Relaxed surfaces of Ho2MgGeO6 (P21/c)

Miller indices refer to the conventional cell with roughly a = 5.2 Å, b = 5.5 Å, c = 9.1 Å, beta = 124.5°. A slab's termination, or an adsorbate's site, needn't be the most stable one. Unless it was free, the lattice is the bulk crystal's, which may come from another functional.

A (111) slab (8 Ge, 16 Ho, 8 Mg and 48 O atoms), relaxed in r2SCAN:
80
Lattice="7.5874 0 0 -0.4182 10.6604 0 0 0 25.5627" pbc="T T F"
O 3.318 3.863 7.696
O -0.256 7.27 7.772
O 0.356 1.822 7.879
O 3.441 8.9 7.886
O 5.457 10.487 8.267
Ho 5.574 8.183 8.544
Mg -0.06 5.505 8.713
Ho 1.558 8.059 8.699
O 5.668 4.7 8.804
Ge 3.782 5.105 8.835
Mg 0.197 0.107 8.856
Ho 2.124 2.482 8.863
Ho 6.17 2.511 8.854
O 2.025 5.898 8.904
Ge 3.724 10.421 8.854
O 1.806 10.524 9.155
O 4.186 1.534 9.401
O 4.364 6.712 9.713
O 0.51 3.701 9.891
O 7.121 9.001 9.921
O 7.168 1.182 10.426
O 3.515 4.245 10.422
O 4.061 9.631 10.461
O -0.247 6.331 10.572
O 1.805 7.956 10.918
Ho 1.767 5.471 11.206
O 2.003 1.962 11.336
Ho 5.469 5.381 11.29
Ge 0.207 2.609 11.438
Mg 3.964 2.555 11.392
Mg 3.792 7.903 11.45
O 5.944 3.19 11.469
Ge -0.003 7.951 11.483
Ho 2.094 10.438 11.523
Ho 5.786 10.362 11.743
O 5.767 7.933 12.012
O 0.241 9.593 12.38
O 4.463 0.92 12.519
O 0.73 4.035 12.537
O 3.49 6.203 12.503
O 7.5 1.588 13.044
O 3.227 9.134 13.026
O 0.467 6.966 13.059
O 3.716 3.575 13.183
O 5.777 5.236 13.55
Ho 5.759 2.806 13.819
Ho 1.863 2.73 14.04
Ge 3.961 5.218 14.08
Mg 0.165 5.265 14.113
O 5.6 9.979 14.094
Ge 3.75 10.559 14.125
O 2.372 0.546 14.227
Mg -0.006 10.614 14.17
Ho 6.076 7.787 14.272
Ho 2.19 7.698 14.357
O 2.152 5.213 14.645
O 4.204 6.838 14.991
O 4.795 1.326 15.136
O -0.104 3.537 15.102
O 0.442 8.924 15.141
O 4.424 4.167 15.642
O 3.447 9.468 15.672
O 7.18 6.456 15.85
O 0.189 0.974 16.161
O 2.151 2.644 16.408
Ho 2.251 0.026 16.699
Mg 4.179 2.401 16.707
Ge 0.233 2.747 16.709
O 1.932 7.27 16.659
Ge 0.175 8.063 16.727
Ho 5.375 10.657 16.709
O 5.877 8.468 16.759
Ho 2.399 5.11 16.864
Mg 4.017 7.663 16.85
Ho 5.97 4.985 17.019
O 6.088 2.681 17.296
O 4.02 0.686 17.684
O 0.516 4.268 17.676
O 4.213 5.899 17.79
O 0.64 9.306 17.866

A (010) slab (4 Ge, 8 Ho, 4 Mg and 24 O atoms), relaxed in r2SCAN:
40
Lattice="5.2199 0 0 -0.019 7.5132 0 0 0 25.8986" pbc="T T F"
O 0.708 3.634 7.907
O 0.998 0.169 7.971
O 3.151 1.755 8.51
Ho 0.13 5.587 8.561
Mg 2.499 3.63 8.804
O 2.28 5.697 8.899
Ge 2.511 0.114 8.96
Ho 0.045 1.913 9.027
O 4.11 7.142 9.778
O 4.209 4.192 9.978
O 1.688 0.413 10.543
O 1.561 3.367 10.583
Ho 2.745 5.598 11.172
O 4.645 1.958 11.318
Mg 5.209 0.038 11.543
Ge -0.007 3.724 11.546
O 0.543 5.558 11.678
Ho 2.528 1.904 12.012
O 3.69 4.144 12.605
O 3.562 7.077 12.718
O 0.962 3.32 13.181
O 1.09 0.387 13.294
Ho 5.128 5.66 13.886
O 3.162 1.802 14.221
Mg 2.589 3.795 14.356
Ge 2.593 7.481 14.352
O 2.026 5.715 14.581
Ho 0.144 1.841 14.727
O 4.162 7.123 15.316
O 4.288 4.17 15.356
O 1.608 0.436 15.921
O 1.51 3.385 16.121
Ge 5.112 3.87 16.938
Ho 2.646 5.669 16.872
O 4.899 1.94 17
Mg 5.1 7.387 17.095
Ho 2.749 1.831 17.337
O 0.532 5.512 17.389
O 3.598 3.925 17.928
O 3.309 7.39 17.992

A (11-3) slab (8 Ge, 16 Ho, 8 Mg and 48 O atoms), relaxed in r2SCAN:
80
Lattice="7.5874 0 0 0.3921 10.68 0 0 0 25.7386" pbc="T T F"
O 3.846 9.97 7.944
O 7.276 1.012 7.975
O 3.843 4.708 7.956
O 0.286 6.293 8.012
O 6.03 8.214 8.254
Ho 5.861 10.456 8.657
Mg 3.811 2.906 8.783
Mg 4.088 8.186 8.822
Ho 1.995 10.571 8.764
O 1.87 2.127 8.928
O 5.869 3.139 8.914
Ho 5.862 5.356 8.9
Ge 7.575 2.482 9.002
Ho 2.202 5.539 9.014
Ge 7.664 7.803 8.979
O 2.005 7.971 9.196
O 0.524 4.147 9.747
O 7.624 9.534 9.766
O 4.171 6.436 9.94
O 4.358 1.126 10.047
O 7.119 6.88 10.424
O 7.375 1.721 10.644
O 3.509 3.809 10.598
O 4.526 9.134 10.568
O 2.008 0.017 10.94
Ho 1.842 2.469 11.313
Ho 5.449 2.559 11.401
Ge 3.829 0.023 11.533
O 5.756 4.789 11.504
Mg 7.774 5.311 11.47
Ge 3.95 5.39 11.542
O 2.149 5.935 11.499
Mg 0.433 10.635 11.543
Ho 2.591 8.134 11.594
Ho 6.157 8.233 11.838
O 6.038 10.643 12.123
O 3.513 1.6 12.511
O 4.476 6.942 12.528
O 0.679 8.867 12.52
O 0.718 3.771 12.734
O 3.67 9.601 13.004
O 0.483 1.093 13.227
O 3.709 4.506 13.219
O 7.5 6.43 13.211
O 5.938 2.729 13.616
Ho 5.819 5.14 13.901
Ho 1.797 5.239 14.145
Ge 0.168 2.669 14.205
Mg 3.956 2.738 14.196
O 2.239 7.438 14.239
Ge 0.438 7.982 14.196
O 6.22 8.583 14.235
Ho 6.135 0.134 14.337
Mg 4.202 8.061 14.268
Ho 2.154 0.223 14.425
O 1.988 2.676 14.798
O 4.208 0.971 15.095
O 0.879 9.563 15.14
O 7.45 4.238 15.17
O 4.856 6.492 15.315
O 7.226 1.566 15.692
O 7.805 6.937 15.798
O 4.352 3.839 15.972
O 3.865 9.225 15.992
O 2.383 5.401 16.543
Ge 4.009 0.211 16.736
Ho 2.186 7.833 16.725
O 2.127 0.566 16.811
Ge 4.312 5.57 16.76
Ho 6.114 8.016 16.838
O 6.107 10.233 16.825
Mg 0.301 5.186 16.916
Ho 2.393 2.801 16.975
Mg 0.578 10.467 16.956
Ho 6.115 2.917 17.082
O 5.946 5.159 17.485
O 4.102 7.08 17.727
O 4.308 1.681 17.763
O 0.543 3.403 17.795
O 0.545 8.664 17.783

A (10-1) slab (4 Ge, 8 Ho, 4 Mg and 24 O atoms), relaxed in r2SCAN:
40
Lattice="5.5065 0 0 0 7.5132 0 0 0 25.3214" pbc="T T F"
O 3.514 0.188 7.828
O 3.809 3.594 7.948
O 5.38 5.59 8.318
Mg 5.351 0.044 8.691
Ho 2.6 1.92 8.651
Ho 3.099 5.76 8.7
Ge 5.382 3.85 8.846
O 0.319 2.017 8.941
O 1.608 4.176 9.625
O 1.654 7.148 9.853
O 4.342 7.089 10.412
O 4.567 4.051 10.46
O 3.012 1.82 10.766
Ho 0.394 5.685 11.22
Ge 2.763 0.015 11.352
Ho 5.181 1.921 11.444
Mg 2.764 3.787 11.354
O 2.55 5.738 11.933
O 1.194 0.51 12.316
O 1.088 3.343 12.46
O 3.841 0.46 12.861
O 3.947 3.293 13.006
O 5.303 5.578 13.388
Ho 2.428 1.882 13.878
Mg 0.011 0.016 13.968
Ge 0.01 3.787 13.969
Ho 3.147 5.631 14.102
O 0.259 1.982 14.555
O 1.588 4.227 14.91
O 1.814 7.265 14.861
O 4.407 4.168 15.468
O 4.361 7.14 15.696
O 3.072 1.786 16.38
Ge 2.629 7.466 16.476
Mg 2.597 3.758 16.631
Ho 0.346 5.556 16.622
Ho 5.354 1.882 16.67
O 2.627 5.726 17.003
O 1.056 0.209 17.373
O 0.761 3.615 17.493
